Relaxed structures: Pm-3m AuZn(100) on R-3 In6WO12(12-3-1)

8 cells of AuZn(100) on 1 of In6WO12(12-3-1), with [001] along [1-10-1]; the film is strained by +1.4% and −0.8% in the plane and −0.3% along its normal. The learned potential PET-MAD placed the film on the substrate, for up to three pairs of terminations. DFT then relaxed up to 6 Å on each side of the interface, with the rest of the substrate held and the rest of the film rigid, and the same atoms of each slab alone.

The strained slab of Pm-3m AuZn(100) alone (32 Au and 32 Zn atoms), relaxed in r2SCAN+rVV10:
64
Lattice="6.2417 0 0 -2.9482 12.711 0 0 0 24" pbc="T T F"
Au 3.756 0.344 6.673
Au 0.767 0.357 6.663
Au 0.782 3.302 6.71
Au 3.831 3.3 6.712
Au 0.819 6.307 6.713
Au 3.867 6.307 6.713
Au 0.883 9.297 6.705
Au 3.89 9.283 6.694
Zn 2.423 11.233 7.63
Zn -0.723 11.123 7.664
Zn 5.399 1.717 8.162
Zn -0.797 4.798 8.153
Zn 2.323 4.798 8.249
Zn -0.754 7.877 8.159
Zn 2.279 1.73 8.277
Zn 2.366 7.871 8.267
Au 0.805 9.657 9.69
Au 3.96 9.661 9.683
Au -2.275 12.606 9.65
Au 0.877 12.601 9.653
Au 0.698 3.195 9.848
Au 3.883 3.198 9.849
Au 0.759 6.384 9.843
Au 3.942 6.386 9.842
Zn 2.275 1.525 11.249
Zn 5.395 1.513 11.27
Zn 2.32 4.791 11.334
Zn -0.759 8.048 11.287
Zn 2.366 8.04 11.263
Zn 2.405 11.139 11.299
Zn -0.718 11.162 11.3
Zn -0.801 4.792 11.371
Au 0.695 0.024 12.849
Au 3.816 0.024 12.849
Au 0.738 3.202 12.849
Au 3.859 3.202 12.849
Au 0.781 6.379 12.849
Au 3.902 6.379 12.849
Au 0.824 9.557 12.849
Au 3.945 9.557 12.849
Zn 2.278 1.615 14.373
Zn 5.399 1.615 14.373
Zn -0.8 4.793 14.373
Zn 2.321 4.793 14.373
Zn -0.757 7.971 14.373
Zn 2.364 7.971 14.373
Zn -0.714 11.149 14.373
Zn 2.407 11.149 14.373
Au 0.694 0.024 15.983
Au 3.815 0.024 15.983
Au 0.737 3.202 15.983
Au 3.858 3.202 15.983
Au 0.78 6.38 15.983
Au 3.901 6.38 15.983
Au 0.824 9.558 15.983
Au 3.944 9.558 15.983
Zn 2.275 1.615 17.342
Zn 5.396 1.615 17.342
Zn -0.803 4.792 17.342
Zn 2.318 4.792 17.342
Zn -0.759 7.97 17.342
Zn 2.361 7.97 17.342
Zn -0.716 11.148 17.342
Zn 2.405 11.148 17.342
